Relaxed structures: LiCd2GaS4

One point defect at a time was put into LiCd2GaS4: Li vacancy; Ga vacancy; Cd vacancy. The perfect cell has 32 atoms. Its lattice was held, and the atoms relaxed.

LiCd2GaS4 (I-42m), relaxed in r2SCAN (VASP):
{"group": "I-42m", "cell": {"a": 5.75, "c": 11.007}, "sites": [["Cd", "4d", 0, 0.5, 0.25], ["Ga", "2b", 0, 0, 0.5], ["Li", "2a", 0, 0, 0], ["S", "8i", 0.2368, 0.2368, 0.6123]]}

LiCd2GaS4 (I-42m), relaxed in GAM (VASP):
{"group": "I-42m", "cell": {"a": 5.849, "c": 11.221}, "sites": [["Cd", "4d", 0, 0.5, 0.25], ["Ga", "2b", 0, 0, 0.5], ["Li", "2a", 0, 0, 0], ["S", "8i", 0.2347, 0.2347, 0.6124]]}

LiCd2GaS4 (I-42m), relaxed in LDA (SIESTA):
{"group": "I-42m", "cell": {"a": 5.649, "c": 10.862}, "sites": [["Cd", "4d", 0, 0.5, 0.25], ["Ga", "2b", 0, 0, 0.5], ["Li", "2a", 0, 0, 0], ["S", "8i", 0.2414, 0.2414, 0.6127]]}

A neutral Li vacancy in LiCd2GaS4 (I-42m), 32-atom cell, spin-polarized, relaxed in r2SCAN (VASP):
{"group": "I-4m2", "cell": {"a": 8.132, "c": 22.013}, "sites": [["Cd", "16j", 0.2467, 0.2486, 0.1239], ["Ga", "4e", 0, 0, 0.2506], ["Ga", "4f", 0, 0.5, 0.5009], ["Li", "2b", 0, 0, 0.5], ["Li", "2c", 0, 0.5, 0.25], ["Li", "2d", 0, 0.5, 0.75], ["S", "8i", 0, 0.2361, 0.806], ["S", "8i", 0, 0.2373, 0.3069], ["S", "8i", 0, 0.2628, 0.5569], ["S", "8i", 0, 0.2635, 0.0543]]}

A neutral Li vacancy in LiCd2GaS4 (I-42m), 32-atom cell, spin-polarized, relaxed in PBEsol (VASP):
{"group": "I-4m2", "cell": {"a": 8.083, "c": 21.824}, "sites": [["Cd", "16j", 0.2452, 0.2484, 0.1234], ["Ga", "4e", 0, 0, 0.2509], ["Ga", "4f", 0, 0.5, 0.5], ["Li", "2b", 0, 0, 0.5], ["Li", "2c", 0, 0.5, 0.25], ["Li", "2d", 0, 0.5, 0.75], ["S", "8i", 0, 0.2369, 0.8063], ["S", "8i", 0, 0.2388, 0.3075], ["S", "8i", 0, 0.2581, 0.0531], ["S", "8i", 0, 0.262, 0.557]]}

A neutral Li vacancy in LiCd2GaS4 (I-42m), 32-atom cell, spin-polarized, relaxed in GAM (VASP):
{"group": "I-4m2", "cell": {"a": 8.272, "c": 22.443}, "sites": [["Cd", "16j", 0.2485, 0.2492, 0.8756], ["Ga", "4e", 0, 0, 0.2503], ["Ga", "4f", 0, 0.5, 0.5006], ["Li", "2b", 0, 0, 0.5], ["Li", "2c", 0, 0.5, 0.25], ["Li", "2d", 0, 0.5, 0.75], ["S", "8i", 0, 0.2346, 0.806], ["S", "8i", 0, 0.2348, 0.3065], ["S", "8i", 0, 0.2651, 0.5565], ["S", "8i", 0, 0.2694, 0.0562]]}

A neutral Li vacancy in LiCd2GaS4 (I-42m), 32-atom cell, spin-polarized, relaxed in LDA (SIESTA):
{"group": "I-4m2", "cell": {"a": 7.989, "c": 21.724}, "sites": [["Cd", "16j", 0.2432, 0.2479, 0.1228], ["Ga", "4e", 0, 0, 0.2515], ["Ga", "4f", 0, 0.5, 0.0006], ["Li", "2b", 0, 0, 0.5], ["Li", "2c", 0, 0.5, 0.25], ["Li", "2d", 0, 0.5, 0.75], ["S", "8i", 0, 0.2396, 0.8063], ["S", "8i", 0, 0.2428, 0.3082], ["S", "8i", 0, 0.2493, 0.051], ["S", "8i", 0, 0.2591, 0.5571]]}

A neutral Ga vacancy in LiCd2GaS4 (I-42m), 32-atom cell, spin-polarized, relaxed in r2SCAN (VASP):
{"group": "I-4m2", "cell": {"a": 8.132, "c": 22.013}, "sites": [["Cd", "16j", 0.2447, 0.2464, 0.6233], ["Ga", "2a", 0, 0, 0], ["Ga", "2c", 0, 0.5, 0.25], ["Ga", "2d", 0, 0.5, 0.75], ["Li", "4e", 0, 0, 0.2476], ["Li", "4f", 0, 0.5, 0.0033], ["S", "8i", 0, 0.2354, 0.057], ["S", "8i", 0, 0.2355, 0.5538], ["S", "8i", 0, 0.2621, 0.3057], ["S", "8i", 0, 0.2663, 0.8079]]}

A neutral Ga vacancy in LiCd2GaS4 (I-42m), 32-atom cell, spin-polarized, relaxed in PBEsol (VASP):
{"group": "I-4m2", "cell": {"a": 8.083, "c": 21.824}, "sites": [["Cd", "16j", 0.239, 0.2484, 0.622], ["Ga", "2a", 0, 0, 0], ["Ga", "2c", 0, 0.5, 0.25], ["Ga", "2d", 0, 0.5, 0.75], ["Li", "4e", 0, 0, 0.249], ["Li", "4f", 0, 0.5, 0.0024], ["S", "8i", 0, 0.2332, 0.5512], ["S", "8i", 0, 0.2361, 0.0578], ["S", "8i", 0, 0.2619, 0.3072], ["S", "8i", 0, 0.2642, 0.8078]]}

A neutral Ga vacancy in LiCd2GaS4 (I-42m), 32-atom cell, spin-polarized, relaxed in GAM (VASP):
{"group": "I-4m2", "cell": {"a": 8.272, "c": 22.443}, "sites": [["Cd", "16j", 0.2482, 0.249, 0.6245], ["Ga", "2a", 0, 0, 0], ["Ga", "2c", 0, 0.5, 0.25], ["Ga", "2d", 0, 0.5, 0.75], ["Li", "4e", 0, 0, 0.2503], ["Li", "4f", 0, 0.5, 0.0047], ["S", "8i", 0, 0.233, 0.0571], ["S", "8i", 0, 0.2496, 0.5576], ["S", "8i", 0, 0.2651, 0.8058], ["S", "8i", 0, 0.2654, 0.3062]]}

A neutral Ga vacancy in LiCd2GaS4 (I-42m), 32-atom cell, spin-polarized, relaxed in LDA (SIESTA) (doubtful):
{"group": "I-4m2", "cell": {"a": 7.989, "c": 21.724}, "sites": [["Cd", "16j", 0.2377, 0.2459, 0.621], ["Ga", "2a", 0, 0, 0], ["Ga", "2c", 0, 0.5, 0.25], ["Ga", "2d", 0, 0.5, 0.75], ["Li", "4e", 0, 0, 0.2471], ["Li", "4f", 0, 0.5, 0.5022], ["S", "8i", 0, 0.2172, 0.5491], ["S", "8i", 0, 0.2416, 0.0568], ["S", "8i", 0, 0.2576, 0.3068], ["S", "8i", 0, 0.2631, 0.8096]]}

A neutral Cd vacancy in LiCd2GaS4 (I-42m), 32-atom cell, spin-polarized, relaxed in r2SCAN (VASP):
{"group": "I-4", "cell": {"a": 8.132, "c": 22.013}, "sites": [["Cd", "2a", 0, 0, 0], ["Cd", "2b", 0, 0, 0.5], ["Cd", "2c", 0, 0.5, 0.25], ["Cd", "4e", 0, 0, 0.251], ["Cd", "4f", 0, 0.5, 0.0011], ["Ga", "8g", 0.2468, 0.247, 0.8743], ["Li", "8g", 0.242, 0.2508, 0.6272], ["S", "8g", 0.0086, 0.7513, 0.0697], ["S", "8g", 0.0143, 0.2497, 0.817], ["S", "8g", 0.0143, 0.2508, 0.3193], ["S", "8g", 0.0172, 0.7489, 0.5684]]}

A neutral Cd vacancy in LiCd2GaS4 (I-42m), 32-atom cell, spin-polarized, relaxed in PBEsol (VASP):
{"group": "I-4", "cell": {"a": 8.083, "c": 21.824}, "sites": [["Cd", "2a", 0, 0, 0], ["Cd", "2b", 0, 0, 0.5], ["Cd", "2c", 0, 0.5, 0.25], ["Cd", "4e", 0, 0, 0.2479], ["Cd", "4f", 0, 0.5, 0.0026], ["Ga", "8g", 0.2446, 0.2492, 0.8726], ["Li", "8g", 0.2404, 0.2545, 0.628], ["S", "8g", 0.0085, 0.7529, 0.0707], ["S", "8g", 0.0127, 0.2489, 0.3186], ["S", "8g", 0.0145, 0.2597, 0.8139], ["S", "8g", 0.0163, 0.7478, 0.5676]]}

A neutral Cd vacancy in LiCd2GaS4 (I-42m), 32-atom cell, spin-polarized, relaxed in GAM (VASP):
{"group": "I-4", "cell": {"a": 8.272, "c": 22.443}, "sites": [["Cd", "2a", 0, 0, 0], ["Cd", "2b", 0, 0, 0.5], ["Cd", "2c", 0, 0.5, 0.25], ["Cd", "4e", 0, 0, 0.2516], ["Cd", "4f", 0, 0.5, 0], ["Ga", "8g", 0.2482, 0.7509, 0.1252], ["Li", "8g", 0.2436, 0.2504, 0.6263], ["S", "8g", 0.0124, 0.7499, 0.0689], ["S", "8g", 0.0153, 0.2509, 0.3193], ["S", "8g", 0.0163, 0.2456, 0.819], ["S", "8g", 0.0175, 0.7498, 0.5687]]}

A neutral Cd vacancy in LiCd2GaS4 (I-42m), 32-atom cell, spin-polarized, relaxed in LDA (SIESTA) (doubtful):
{"group": "I-4", "cell": {"a": 7.989, "c": 21.724}, "sites": [["Cd", "2a", 0, 0, 0], ["Cd", "2b", 0, 0, 0.5], ["Cd", "2c", 0, 0.5, 0.25], ["Cd", "4e", 0, 0, 0.2459], ["Cd", "4f", 0, 0.5, 0.0041], ["Ga", "8g", 0.2428, 0.2524, 0.8713], ["Li", "8g", 0.241, 0.7413, 0.8707], ["S", "8g", 0.0073, 0.7547, 0.0719], ["S", "8g", 0.0088, 0.2475, 0.3182], ["S", "8g", 0.0117, 0.7465, 0.5673], ["S", "8g", 0.0144, 0.2712, 0.8098]]}
